Relaxed structures: P6/mmm LaZn5(10-10) on R-3m CdCl2(0001)

5 cells of LaZn5(10-10) on 9 of CdCl2(0001), with [1-21-6] along [41-50]; the film is strained by +2.4% and −0.8% in the plane and −0.6% along its normal. The learned potential PET-MAD placed the film on the substrate, for up to three pairs of terminations. DFT then relaxed up to 6 Å on each side of the interface, with the rest of the substrate held and the rest of the film rigid, and the same atoms of each slab alone.

The interface (36 Cd, 72 Cl, 15 La and 75 Zn atoms), relaxed in r2SCAN+rVV10:
198
Lattice="-1.9201 9.977 0 -11.5204 0 0 0 0 50.4" pbc="T T F"
Cl -9.603 1.107 7.642
Cl -5.763 1.107 7.642
Cl -1.923 1.107 7.642
Cl -11.523 4.432 7.642
Cl -7.683 4.432 7.642
Cl -3.843 4.432 7.642
Cl -9.603 7.758 7.642
Cl -5.763 7.758 7.642
Cl -1.923 7.758 7.642
Cd -7.682 -0.001 9.086
Cd -3.842 -0.001 9.086
Cd -0.002 -0.001 9.086
Cd -9.602 3.325 9.086
Cd -5.762 3.325 9.086
Cd -1.922 3.325 9.086
Cd -11.522 6.651 9.086
Cd -7.682 6.651 9.086
Cd -3.842 6.651 9.086
Cl -11.523 2.217 10.521
Cl -7.683 2.217 10.521
Cl -3.843 2.217 10.521
Cl -9.603 5.542 10.521
Cl -5.763 5.542 10.521
Cl -1.923 5.542 10.521
Cl -11.523 8.868 10.521
Cl -7.683 8.868 10.521
Cl -3.843 8.868 10.521
Cl -7.68 0 13.483
Cl -3.84 0 13.483
Cl 0 0 13.483
Cl -9.6 3.326 13.483
Cl -5.76 3.326 13.483
Cl -1.92 3.326 13.483
Cl -11.52 6.651 13.483
Cl -7.68 6.651 13.483
Cl -3.84 6.651 13.483
Cd -11.52 2.217 14.922
Cd -7.68 2.217 14.922
Cd -3.84 2.217 14.922
Cd -9.6 5.543 14.922
Cd -5.76 5.543 14.922
Cd -1.92 5.543 14.922
Cd -11.52 8.868 14.922
Cd -7.68 8.868 14.922
Cd -3.84 8.868 14.922
Cl -9.6 1.109 16.362
Cl -5.76 1.109 16.362
Cl -1.92 1.109 16.362
Cl -11.52 4.434 16.362
Cl -7.68 4.434 16.362
Cl -3.84 4.434 16.362
Cl -9.6 7.76 16.362
Cl -5.76 7.76 16.362
Cl -1.92 7.76 16.362
Cl -11.52 2.217 19.275
Cl -7.68 2.217 19.275
Cl -3.84 2.217 19.275
Cl -9.6 5.543 19.275
Cl -5.76 5.543 19.275
Cl -1.92 5.543 19.275
Cl -11.52 8.868 19.275
Cl -7.68 8.868 19.275
Cl -3.84 8.868 19.275
Cd -9.6 1.109 20.715
Cd -5.76 1.109 20.715
Cd -1.92 1.109 20.715
Cd -11.52 4.434 20.715
Cd -7.68 4.434 20.715
Cd -3.84 4.434 20.715
Cd -9.6 7.76 20.715
Cd -5.76 7.76 20.715
Cd -1.92 7.76 20.715
Cl -7.68 0 22.154
Cl -3.84 0 22.154
Cl 0 0 22.154
Cl -9.6 3.326 22.154
Cl -5.76 3.326 22.154
Cl -1.92 3.326 22.154
Cl -11.52 6.651 22.154
Cl -7.68 6.651 22.154
Cl -3.84 6.651 22.154
Cl -1.762 7.734 24.743
Cl -9.598 7.57 24.917
Cl -9.705 1.159 25.034
Cl -5.834 1.158 25.043
Cl -11.549 4.228 25.012
Cl -3.845 4.751 25.139
Cl -6.037 7.8 25.105
Cl -2.16 1.099 25.187
Cl -7.837 4.412 25.176
Cd -9.783 9.883 26.059
Cd -5.778 3.491 26.199
Cd -11.668 6.55 26.155
Cd -2.059 3.297 26.396
Cd -3.732 7.282 26.419
Cd -3.969 0.014 26.502
Cd -9.795 3.098 26.619
Cd -7.818 6.634 26.578
Cl -11.349 8.705 27.842
Cl -9.774 5.399 27.942
Cl -8.076 8.911 27.881
Cl -4.216 2.71 27.99
Cl -1.614 5.338 28.031
Cl -11.802 2.116 28.058
Cl -7.794 2.099 28.096
Cl -6.149 5.597 28.316
Cd -2.553 8.416 28.54
Cl -5.21 9.853 29.004
La -9.975 9.5 30.419
La -6.483 3.501 30.51
La -11.531 5.463 30.554
La -1.462 1.45 30.696
La -4.98 7.412 30.664
Zn -5.019 0.595 30.883
Zn -9.822 2.506 30.913
Zn -3.291 4.498 30.907
Zn -8.412 6.566 30.886
Zn -1.748 8.502 30.922
Zn -10.471 0.47 32.225
Zn -4.016 2.475 32.211
Zn -8.989 4.481 32.167
Zn -2.472 6.463 32.245
Zn -7.496 8.491 32.179
Zn -8.512 1.995 33.03
Zn -2 3.955 33.031
Zn -4.573 5.012 33.044
Zn -6.995 5.987 32.967
Zn -12.005 7.962 33.011
Zn -3.037 9.005 33.05
Zn -5.483 9.965 33
Zn -6.083 1.013 33.129
Zn -11.086 3.005 33.063
Zn -9.561 6.983 33.09
Zn -6.561 3.513 33.699
Zn -11.578 5.493 33.738
Zn -10.035 9.487 33.655
Zn -1.58 1.496 33.814
Zn -5.037 7.495 33.785
La -10.582 0.511 35.328
La -4.088 2.516 35.321
La -9.061 4.5 35.287
Zn -5.816 5.495 35.344
La -2.549 6.483 35.337
Zn -10.818 7.501 35.338
La -7.555 8.484 35.304
Zn -4.265 9.48 35.338
Zn -7.371 1.513 35.364
Zn -0.805 3.504 35.361
Zn -1.588 1.508 36.9
Zn -6.581 3.503 36.9
Zn -11.573 5.498 36.9
Zn -5.045 7.494 36.9
Zn -10.037 9.489 36.9
Zn -3.604 0.01 37.677
Zn -6.101 1.005 37.675
Zn -8.596 2.005 37.677
Zn -11.093 3 37.675
Zn -2.067 4 37.677
Zn -4.564 4.995 37.675
Zn -7.06 5.996 37.677
Zn -9.557 6.991 37.675
Zn -12.052 7.991 37.677
Zn -3.029 8.986 37.675
Zn -10.615 0.51 38.411
Zn -4.086 2.505 38.411
Zn -9.079 4.5 38.411
Zn -2.55 6.496 38.411
Zn -7.542 8.491 38.411
La -1.59 1.506 39.946
La -6.582 3.502 39.946
La -11.574 5.497 39.946
La -5.046 7.492 39.946
La -10.038 9.488 39.946
Zn -4.856 0.508 39.963
Zn -9.849 2.504 39.963
Zn -3.32 4.499 39.963
Zn -8.313 6.495 39.963
Zn -1.784 8.49 39.963
Zn -10.618 0.505 41.842
Zn -4.09 2.5 41.842
Zn -9.082 4.495 41.842
Zn -2.553 6.491 41.842
Zn -7.546 8.486 41.842
Zn -6.167 1.028 42.126
Zn -8.543 1.977 42.126
Zn -11.159 3.024 42.126
Zn -2.014 3.972 42.126
Zn -4.631 5.019 42.126
Zn -7.007 5.968 42.126
Zn -9.623 7.014 42.126
Zn -11.999 7.963 42.126
Zn -3.095 9.01 42.126
Zn -5.471 9.959 42.126
Zn -1.597 1.502 42.899
Zn -6.589 3.498 42.899
Zn -11.581 5.493 42.899
Zn -5.053 7.489 42.899
Zn -10.045 9.484 42.899

The strained slab of P6/mmm LaZn5(10-10) alone (15 La and 75 Zn atoms), relaxed in r2SCAN+rVV10:
90
Lattice="-1.9201 9.977 0 -11.5204 0 0 0 0 25.6" pbc="T T F"
La -1.648 1.476 6.723
La -6.639 3.472 6.723
La -11.634 5.467 6.724
La -5.107 7.463 6.724
La -10.104 9.459 6.723
Zn -4.906 0.476 6.752
Zn -9.914 2.476 6.752
Zn -3.377 4.469 6.755
Zn -8.374 6.467 6.751
Zn -1.842 8.462 6.755
Zn -10.675 0.48 8.183
Zn -4.144 2.474 8.181
Zn -9.136 4.469 8.181
Zn -2.61 6.465 8.181
Zn -7.606 8.462 8.18
Zn -6.188 0.989 8.997
Zn -8.635 1.966 8.998
Zn -11.18 2.987 9
Zn -2.107 3.96 9.001
Zn -4.653 4.981 8.998
Zn -7.1 5.957 8.999
Zn -9.645 6.976 8.998
Zn -12.091 7.951 9.001
Zn -3.117 8.97 8.999
Zn -5.563 9.944 9.001
Zn -1.652 1.477 9.789
Zn -6.645 3.473 9.788
Zn -11.637 5.469 9.79
Zn -5.108 7.463 9.789
Zn -10.1 9.46 9.788
La -10.676 0.48 11.279
Zn -7.412 1.478 11.322
La -4.149 2.475 11.278
Zn -0.884 3.473 11.323
La -9.141 4.471 11.279
Zn -5.877 5.469 11.323
La -2.612 6.466 11.278
Zn -10.868 7.464 11.323
La -7.605 8.461 11.278
Zn -4.34 9.46 11.324
Zn -1.653 1.479 12.868
Zn -6.645 3.475 12.868
Zn -11.637 5.47 12.868
Zn -5.109 7.465 12.868
Zn -10.101 9.461 12.868
Zn -6.165 0.976 13.643
Zn -8.66 1.977 13.645
Zn -11.157 2.972 13.643
Zn -2.132 3.972 13.645
Zn -4.629 4.967 13.643
Zn -7.124 5.967 13.645
Zn -9.621 6.962 13.643
Zn -12.116 7.963 13.645
Zn -3.093 8.958 13.643
Zn -5.588 9.958 13.645
Zn -10.679 0.481 14.379
Zn -4.151 2.477 14.379
Zn -9.143 4.472 14.379
Zn -2.615 6.467 14.379
Zn -7.607 8.463 14.379
Zn -4.921 0.48 15.931
La -1.654 1.478 15.914
Zn -9.913 2.475 15.931
La -6.646 3.473 15.914
Zn -3.385 4.471 15.931
La -11.638 5.468 15.914
Zn -8.377 6.466 15.931
La -5.11 7.464 15.914
Zn -1.849 8.461 15.931
La -10.102 9.459 15.914
Zn -10.682 0.476 17.81
Zn -4.154 2.472 17.81
Zn -9.146 4.467 17.81
Zn -2.618 6.462 17.81
Zn -7.61 8.458 17.81
Zn -6.231 1 18.094
Zn -8.607 1.949 18.094
Zn -11.224 2.995 18.094
Zn -2.079 3.944 18.094
Zn -4.695 4.991 18.094
Zn -7.071 5.939 18.094
Zn -9.688 6.986 18.094
Zn -12.063 7.935 18.094
Zn -3.159 8.981 18.094
Zn -5.535 9.93 18.094
Zn -1.661 1.474 18.867
Zn -6.654 3.469 18.867
Zn -11.646 5.465 18.867
Zn -5.117 7.46 18.867
Zn -10.11 9.455 18.867

The interface (36 Cd, 72 Cl, 15 La and 75 Zn atoms), relaxed in r2SCAN+rVV10:
198
Lattice="-1.9201 9.977 0 -11.5204 0 0 0 0 50.4" pbc="T T F"
Cl -9.603 1.107 7.687
Cl -5.763 1.107 7.687
Cl -1.923 1.107 7.687
Cl -11.523 4.432 7.687
Cl -7.683 4.432 7.687
Cl -3.843 4.432 7.687
Cl -9.603 7.758 7.687
Cl -5.763 7.758 7.687
Cl -1.923 7.758 7.687
Cd -7.682 -0.001 9.13
Cd -3.842 -0.001 9.13
Cd -0.002 -0.001 9.13
Cd -9.602 3.325 9.13
Cd -5.762 3.325 9.13
Cd -1.922 3.325 9.13
Cd -11.522 6.651 9.13
Cd -7.682 6.651 9.13
Cd -3.842 6.651 9.13
Cl -11.523 2.217 10.566
Cl -7.683 2.217 10.566
Cl -3.843 2.217 10.566
Cl -9.603 5.542 10.566
Cl -5.763 5.542 10.566
Cl -1.923 5.542 10.566
Cl -11.523 8.868 10.566
Cl -7.683 8.868 10.566
Cl -3.843 8.868 10.566
Cl -7.68 0 13.528
Cl -3.84 0 13.528
Cl 0 0 13.528
Cl -9.6 3.326 13.528
Cl -5.76 3.326 13.528
Cl -1.92 3.326 13.528
Cl -11.52 6.651 13.528
Cl -7.68 6.651 13.528
Cl -3.84 6.651 13.528
Cd -11.52 2.217 14.967
Cd -7.68 2.217 14.967
Cd -3.84 2.217 14.967
Cd -9.6 5.543 14.967
Cd -5.76 5.543 14.967
Cd -1.92 5.543 14.967
Cd -11.52 8.868 14.967
Cd -7.68 8.868 14.967
Cd -3.84 8.868 14.967
Cl -9.6 1.109 16.407
Cl -5.76 1.109 16.407
Cl -1.92 1.109 16.407
Cl -11.52 4.434 16.407
Cl -7.68 4.434 16.407
Cl -3.84 4.434 16.407
Cl -9.6 7.76 16.407
Cl -5.76 7.76 16.407
Cl -1.92 7.76 16.407
Cl -11.52 2.217 19.32
Cl -7.68 2.217 19.32
Cl -3.84 2.217 19.32
Cl -9.6 5.543 19.32
Cl -5.76 5.543 19.32
Cl -1.92 5.543 19.32
Cl -11.52 8.868 19.32
Cl -7.68 8.868 19.32
Cl -3.84 8.868 19.32
Cd -9.6 1.109 20.759
Cd -5.76 1.109 20.759
Cd -1.92 1.109 20.759
Cd -11.52 4.434 20.759
Cd -7.68 4.434 20.759
Cd -3.84 4.434 20.759
Cd -9.6 7.76 20.759
Cd -5.76 7.76 20.759
Cd -1.92 7.76 20.759
Cl -7.68 0 22.198
Cl -3.84 0 22.198
Cl 0 0 22.198
Cl -9.6 3.326 22.198
Cl -5.76 3.326 22.198
Cl -1.92 3.326 22.198
Cl -11.52 6.651 22.198
Cl -7.68 6.651 22.198
Cl -3.84 6.651 22.198
Cl -1.896 1.1 25.048
Cl -11.505 4.428 25.038
Cl -9.56 1.098 25.13
Cl -5.772 1.138 25.074
Cl -7.641 4.421 25.115
Cl -3.84 4.481 25.1
Cl -5.727 7.748 25.086
Cl -9.601 7.766 25.056
Cl -1.893 7.782 25.127
Cd -11.508 0.023 26.542
Cd -3.836 0.014 26.457
Cd -9.6 3.347 26.51
Cd -5.719 3.339 26.538
Cd -1.905 3.315 26.455
Cd -11.489 6.619 26.491
Cd -7.681 6.675 26.487
Cd -9.559 9.957 26.518
Cd -3.807 6.68 26.562
Cl -11.505 2.24 27.948
Cl -3.811 2.217 27.932
Cl -9.572 5.549 27.946
Cl -7.65 8.879 27.938
Cl -7.652 2.228 28.021
Cl -1.873 5.503 27.965
Cl -5.76 5.606 28.023
Cl -11.466 8.824 28.012
Cl -3.839 8.93 27.981
Zn -7.602 2.283 30.639
Zn -6.031 6.242 30.647
Zn -11.102 8.306 30.644
Zn -2.59 0.273 30.676
Zn -1.103 4.306 30.676
Zn -9.596 0.806 31.425
Zn -5.109 1.267 31.446
Zn -0.627 1.8 31.386
Zn -3.067 2.777 31.389
Zn -5.604 3.761 31.422
Zn -8.032 4.771 31.418
Zn -10.634 5.8 31.396
Zn -1.546 6.792 31.413
Zn -4.065 7.76 31.41
Zn -6.498 8.748 31.391
Zn -9.088 9.769 31.413
Zn -10.097 3.301 31.491
Zn -3.572 5.27 31.455
Zn -8.564 7.27 31.495
Zn -2.036 9.283 31.473
La -2.613 0.29 33.638
Zn -10.869 1.293 33.629
La -7.6 2.284 33.634
Zn -4.336 3.281 33.633
La -1.08 4.283 33.638
Zn -9.332 5.282 33.612
La -6.062 6.273 33.632
Zn -2.802 7.276 33.643
La -11.062 8.275 33.632
Zn -7.793 9.268 33.613
Zn -5.106 1.283 35.18
Zn -10.099 3.29 35.176
Zn -3.571 5.278 35.183
Zn -8.562 7.274 35.176
Zn -2.035 9.276 35.181
Zn -9.619 0.788 35.968
Zn -0.594 1.789 35.97
Zn -3.091 2.784 35.968
Zn -5.586 3.784 35.97
Zn -8.083 4.779 35.968
Zn -10.578 5.779 35.97
Zn -1.555 6.775 35.968
Zn -4.05 7.775 35.97
Zn -6.547 8.77 35.968
Zn -9.042 9.77 35.97
Zn -2.612 0.293 36.745
Zn -7.604 2.289 36.745
Zn -1.076 4.284 36.745
Zn -6.068 6.28 36.745
Zn -11.06 8.275 36.745
Zn -8.37 0.29 38.248
Zn -1.842 2.286 38.248
Zn -6.834 4.281 38.248
Zn -11.826 6.277 38.248
Zn -5.298 8.272 38.248
La -5.109 1.29 38.261
La -10.102 3.285 38.261
La -3.573 5.281 38.261
La -8.566 7.276 38.261
La -2.037 9.272 38.261
Zn -2.613 0.293 39.781
Zn -7.605 2.288 39.781
Zn -1.077 4.284 39.781
Zn -6.069 6.279 39.781
Zn -11.061 8.275 39.781
Zn -9.589 0.777 40.559
Zn -0.629 1.801 40.556
Zn -3.061 2.772 40.559
Zn -5.621 3.797 40.556
Zn -8.053 4.768 40.559
Zn -10.613 5.792 40.556
Zn -1.524 6.763 40.559
Zn -4.085 7.787 40.556
Zn -6.517 8.758 40.559
Zn -9.077 9.783 40.556
Zn -5.104 1.289 41.338
Zn -10.096 3.284 41.338
Zn -3.568 5.279 41.338
Zn -8.56 7.275 41.338
Zn -2.032 9.27 41.338
Zn -10.876 1.292 42.762
Zn -4.348 3.287 42.762
Zn -9.34 5.283 42.762
Zn -2.812 7.278 42.762
Zn -7.804 9.274 42.762
La -2.609 0.289 42.862
La -7.601 2.285 42.862
La -1.073 4.28 42.862
La -6.065 6.276 42.862
La -11.057 8.271 42.862

The strained slab of P6/mmm LaZn5(10-10) alone (15 La and 75 Zn atoms), relaxed in r2SCAN+rVV10:
90
Lattice="-1.9201 9.977 0 -11.5204 0 0 0 0 25.6" pbc="T T F"
Zn -2.6 0.291 6.69
Zn -7.592 2.287 6.69
Zn -1.064 4.282 6.69
Zn -6.056 6.278 6.69
Zn -11.048 8.273 6.69
Zn -5.095 1.289 7.347
Zn -10.087 3.285 7.339
Zn -3.559 5.279 7.345
Zn -8.551 7.276 7.348
Zn -2.023 9.271 7.34
Zn -9.59 0.792 7.387
Zn -0.601 1.787 7.387
Zn -3.061 2.786 7.387
Zn -5.594 3.783 7.388
Zn -8.053 4.782 7.387
Zn -10.586 5.778 7.387
Zn -1.525 6.777 7.387
Zn -4.057 7.773 7.387
Zn -6.517 8.773 7.387
Zn -9.05 9.769 7.387
Zn -10.854 1.29 9.629
Zn -4.326 3.286 9.629
Zn -9.318 5.281 9.629
Zn -2.79 7.277 9.629
Zn -7.782 9.272 9.629
La -2.598 0.292 9.655
La -7.591 2.288 9.655
La -1.062 4.283 9.655
La -6.054 6.279 9.655
La -11.047 8.274 9.655
Zn -5.094 1.291 11.187
Zn -10.086 3.286 11.187
Zn -3.558 5.281 11.187
Zn -8.55 7.277 11.187
Zn -2.022 9.272 11.187
Zn -9.605 0.79 11.969
Zn -0.58 1.79 11.971
Zn -3.077 2.786 11.969
Zn -5.572 3.786 11.971
Zn -8.069 4.781 11.969
Zn -10.565 5.781 11.971
Zn -1.541 6.776 11.969
Zn -4.036 7.777 11.971
Zn -6.533 8.772 11.969
Zn -9.028 9.772 11.971
Zn -2.598 0.295 12.746
Zn -7.59 2.291 12.746
Zn -1.062 4.286 12.746
Zn -6.054 6.281 12.746
Zn -11.046 8.277 12.746
Zn -8.357 0.292 14.249
Zn -1.829 2.288 14.249
Zn -6.821 4.283 14.249
Zn -11.813 6.278 14.249
Zn -5.285 8.274 14.249
La -5.096 1.292 14.262
La -10.088 3.287 14.262
La -3.56 5.283 14.262
La -8.552 7.278 14.262
La -2.024 9.273 14.262
Zn -2.599 0.295 15.782
Zn -7.592 2.29 15.782
Zn -1.063 4.285 15.782
Zn -6.056 6.281 15.782
Zn -11.048 8.276 15.782
Zn -9.575 0.778 16.559
Zn -0.615 1.803 16.556
Zn -3.047 2.774 16.559
Zn -5.607 3.798 16.556
Zn -8.039 4.769 16.559
Zn -10.6 5.794 16.556
Zn -1.511 6.765 16.559
Zn -4.071 7.789 16.556
Zn -6.503 8.76 16.559
Zn -9.063 9.785 16.556
Zn -5.09 1.29 17.339
Zn -10.082 3.286 17.339
Zn -3.554 5.281 17.339
Zn -8.546 7.277 17.339
Zn -2.018 9.272 17.339
Zn -10.863 1.294 18.763
Zn -4.335 3.289 18.763
Zn -9.327 5.284 18.763
Zn -2.799 7.28 18.763
Zn -7.791 9.275 18.763
La -2.595 0.291 18.862
La -7.587 2.286 18.862
La -1.059 4.282 18.862
La -6.051 6.277 18.862
La -11.044 8.273 18.862

The interface (36 Cd, 72 Cl, 15 La and 75 Zn atoms), relaxed in r2SCAN+rVV10:
198
Lattice="-1.9201 9.977 0 -11.5204 0 0 0 0 50.4" pbc="T T F"
Cl -9.603 1.107 7.679
Cl -5.763 1.107 7.679
Cl -1.923 1.107 7.679
Cl -11.523 4.432 7.679
Cl -7.683 4.432 7.679
Cl -3.843 4.432 7.679
Cl -9.603 7.758 7.679
Cl -5.763 7.758 7.679
Cl -1.923 7.758 7.679
Cd -7.682 -0.001 9.123
Cd -3.842 -0.001 9.123
Cd -0.002 -0.001 9.123
Cd -9.602 3.325 9.123
Cd -5.762 3.325 9.123
Cd -1.922 3.325 9.123
Cd -11.522 6.651 9.123
Cd -7.682 6.651 9.123
Cd -3.842 6.651 9.123
Cl -11.523 2.217 10.558
Cl -7.683 2.217 10.558
Cl -3.843 2.217 10.558
Cl -9.603 5.542 10.558
Cl -5.763 5.542 10.558
Cl -1.923 5.542 10.558
Cl -11.523 8.868 10.558
Cl -7.683 8.868 10.558
Cl -3.843 8.868 10.558
Cl -7.68 0 13.52
Cl -3.84 0 13.52
Cl 0 0 13.52
Cl -9.6 3.326 13.52
Cl -5.76 3.326 13.52
Cl -1.92 3.326 13.52
Cl -11.52 6.651 13.52
Cl -7.68 6.651 13.52
Cl -3.84 6.651 13.52
Cd -11.52 2.217 14.96
Cd -7.68 2.217 14.96
Cd -3.84 2.217 14.96
Cd -9.6 5.543 14.96
Cd -5.76 5.543 14.96
Cd -1.92 5.543 14.96
Cd -11.52 8.868 14.96
Cd -7.68 8.868 14.96
Cd -3.84 8.868 14.96
Cl -9.6 1.109 16.399
Cl -5.76 1.109 16.399
Cl -1.92 1.109 16.399
Cl -11.52 4.434 16.399
Cl -7.68 4.434 16.399
Cl -3.84 4.434 16.399
Cl -9.6 7.76 16.399
Cl -5.76 7.76 16.399
Cl -1.92 7.76 16.399
Cl -11.52 2.217 19.312
Cl -7.68 2.217 19.312
Cl -3.84 2.217 19.312
Cl -9.6 5.543 19.312
Cl -5.76 5.543 19.312
Cl -1.92 5.543 19.312
Cl -11.52 8.868 19.312
Cl -7.68 8.868 19.312
Cl -3.84 8.868 19.312
Cd -9.6 1.109 20.752
Cd -5.76 1.109 20.752
Cd -1.92 1.109 20.752
Cd -11.52 4.434 20.752
Cd -7.68 4.434 20.752
Cd -3.84 4.434 20.752
Cd -9.6 7.76 20.752
Cd -5.76 7.76 20.752
Cd -1.92 7.76 20.752
Cl -7.68 0 22.191
Cl -3.84 0 22.191
Cl 0 0 22.191
Cl -9.6 3.326 22.191
Cl -5.76 3.326 22.191
Cl -1.92 3.326 22.191
Cl -11.52 6.651 22.191
Cl -7.68 6.651 22.191
Cl -3.84 6.651 22.191
Cl -2.021 7.552 24.806
Cl -5.728 7.781 25.136
Cl -9.431 1.24 25.159
Cl -3.725 4.14 25.232
Cl -7.566 4.412 25.155
Cl -9.393 7.739 25.174
Cl -1.697 1.063 25.331
Cl -11.487 4.57 25.364
Cl -5.771 0.89 25.723
Cd -3.741 6.504 26.318
Cd -12.925 9.644 26.418
Cd -9.496 3.324 26.523
Cd -7.612 6.697 26.544
Cd -11.498 7.078 26.519
Cd -5.775 3.208 26.587
Cd -5.574 9.942 26.645
Cd -1.732 3.262 26.729
Cl -5.626 5.498 27.886
Cl -3.703 8.667 27.854
Cl -9.544 5.584 28.033
Cl -11.298 1.979 28.083
Cl -1.928 5.482 28.169
Cd -10.791 9.176 28.345
Cl -3.618 2.157 28.374
Cl -7.632 2.788 28.521
Cl -7.144 8.523 28.695
Zn -5.52 3.018 30.132
Zn -4.158 7.049 30.116
Cl -12.958 8.398 30.075
Zn -8.992 9.433 30.16
Zn -0.649 1.364 30.4
Zn -10.48 5.228 30.364
La -6.51 8.097 31.634
La -7.967 3.964 31.666
Zn -4.766 5.069 31.671
La -1.514 6.085 31.721
Zn -3.573 9.28 31.674
La -9.482 0.059 31.824
Zn -6.252 1.141 31.826
La -3.141 2.17 31.757
Zn -11.262 3.213 31.753
Zn -9.717 7.152 31.767
Zn -0.527 1.123 33.33
Zn -4.001 7.162 33.333
Zn -5.569 3.11 33.414
Zn -10.468 5.103 33.361
Zn -8.914 9.06 33.37
Zn -6.025 5.614 33.939
Zn -10.026 2.605 34.025
Zn -1.04 3.629 34.017
Zn -3.508 4.636 33.985
Zn -8.48 6.571 34.034
Zn -11.064 7.597 33.999
Zn -5.012 0.621 34.068
Zn -7.577 1.609 34.057
Zn -1.989 8.619 34.059
Zn -4.484 9.62 34.13
Zn -8.034 4.111 34.834
Zn -6.505 8.089 34.829
Zn -9.582 0.116 34.9
Zn -3.037 2.153 34.874
Zn -1.518 6.121 34.853
Zn -3.812 0.135 36.435
La -0.55 1.131 36.437
Zn -8.804 2.13 36.435
La -5.542 3.126 36.437
Zn -2.276 4.125 36.435
La -10.534 5.122 36.437
Zn -7.268 6.121 36.435
La -4.006 7.117 36.437
Zn -12.26 8.116 36.435
La -8.998 9.112 36.437
Zn -9.572 0.136 37.988
Zn -3.044 2.132 37.988
Zn -8.036 4.127 37.988
Zn -1.508 6.123 37.988
Zn -6.5 8.118 37.988
Zn -5.052 0.63 38.721
Zn -7.567 1.635 38.715
Zn -10.044 2.625 38.721
Zn -1.039 3.631 38.715
Zn -3.516 4.621 38.721
Zn -6.031 5.626 38.715
Zn -8.508 6.616 38.721
Zn -11.023 7.622 38.715
Zn -1.98 8.611 38.721
Zn -4.495 9.617 38.715
Zn -0.552 1.135 39.495
Zn -5.544 3.131 39.495
Zn -10.537 5.126 39.495
Zn -4.008 7.122 39.495
Zn -9.001 9.117 39.495
Zn -6.316 1.136 40.936
Zn -11.309 3.131 40.936
Zn -4.78 5.127 40.936
Zn -9.772 7.122 40.936
Zn -3.244 9.117 40.936
La -9.576 0.139 41.116
La -3.047 2.135 41.116
La -8.04 4.13 41.116
La -1.511 6.125 41.116
La -6.503 8.121 41.116
Zn -0.554 1.134 42.777
Zn -5.546 3.13 42.777
Zn -10.538 5.125 42.777
Zn -4.01 7.12 42.777
Zn -9.002 9.116 42.777
Zn -5.006 0.617 43.096
Zn -7.627 1.654 43.101
Zn -9.998 2.612 43.096
Zn -1.099 3.649 43.101
Zn -3.47 4.608 43.096
Zn -6.091 5.644 43.101
Zn -8.462 6.603 43.096
Zn -11.083 7.64 43.101
Zn -1.934 8.598 43.096
Zn -4.555 9.635 43.101

The strained slab of P6/mmm LaZn5(10-10) alone (15 La and 75 Zn atoms), relaxed in r2SCAN+rVV10:
90
Lattice="-1.9201 9.977 0 -11.5204 0 0 0 0 25.92" pbc="T T F"
Zn -0.492 1.043 6.495
Zn -5.485 3.038 6.496
Zn -10.476 5.035 6.495
Zn -3.948 7.028 6.496
Zn -8.94 9.024 6.494
La -9.509 0.062 8.008
Zn -6.249 1.049 7.956
La -2.981 2.057 8.009
Zn -11.239 3.044 7.956
La -7.974 4.053 8.009
Zn -4.712 5.039 7.955
La -1.445 6.049 8.008
Zn -9.705 7.036 7.956
La -6.438 8.044 8.009
Zn -3.177 9.031 7.955
Zn -0.487 1.054 9.546
Zn -5.479 3.05 9.546
Zn -10.472 5.045 9.546
Zn -3.943 7.04 9.545
Zn -8.936 9.036 9.546
Zn -4.981 0.554 10.249
Zn -7.511 1.558 10.248
Zn -9.973 2.55 10.25
Zn -0.983 3.553 10.247
Zn -3.445 4.545 10.249
Zn -5.975 5.549 10.248
Zn -8.437 6.54 10.248
Zn -10.967 7.544 10.248
Zn -1.909 8.536 10.248
Zn -4.439 9.539 10.248
Zn -9.51 0.059 11.073
Zn -2.981 2.054 11.073
Zn -7.974 4.05 11.073
Zn -1.445 6.045 11.073
Zn -6.438 8.04 11.073
Zn -3.748 0.059 12.63
La -0.486 1.055 12.631
Zn -8.74 2.055 12.63
La -5.478 3.051 12.631
Zn -2.212 4.05 12.63
La -10.47 5.046 12.631
Zn -7.204 6.045 12.63
La -3.942 7.042 12.631
Zn -12.196 8.041 12.63
La -8.934 9.037 12.631
Zn -9.508 0.061 14.182
Zn -2.98 2.056 14.182
Zn -7.972 4.052 14.182
Zn -1.444 6.047 14.182
Zn -6.436 8.043 14.182
Zn -4.988 0.554 14.915
Zn -7.503 1.56 14.909
Zn -9.98 2.55 14.915
Zn -0.975 3.555 14.909
Zn -3.452 4.545 14.915
Zn -5.967 5.551 14.909
Zn -8.444 6.541 14.915
Zn -10.959 7.546 14.909
Zn -1.916 8.536 14.915
Zn -4.431 9.542 14.909
Zn -0.488 1.06 15.689
Zn -5.48 3.055 15.689
Zn -10.473 5.051 15.689
Zn -3.944 7.046 15.689
Zn -8.936 9.041 15.689
Zn -6.252 1.061 17.13
Zn -11.244 3.056 17.13
Zn -4.716 5.051 17.13
Zn -9.708 7.047 17.13
Zn -3.18 9.042 17.13
La -9.512 0.064 17.311
La -2.983 2.059 17.311
La -7.976 4.054 17.311
La -1.447 6.05 17.311
La -6.439 8.045 17.311
Zn -0.49 1.059 18.971
Zn -5.482 3.054 18.971
Zn -10.474 5.05 18.971
Zn -3.946 7.045 18.971
Zn -8.938 9.04 18.971
Zn -4.942 0.541 19.29
Zn -7.563 1.578 19.295
Zn -9.934 2.537 19.29
Zn -1.035 3.574 19.295
Zn -3.406 4.532 19.29
Zn -6.027 5.569 19.295
Zn -8.398 6.528 19.29
Zn -11.019 7.564 19.295
Zn -1.87 8.523 19.29
Zn -4.491 9.56 19.295
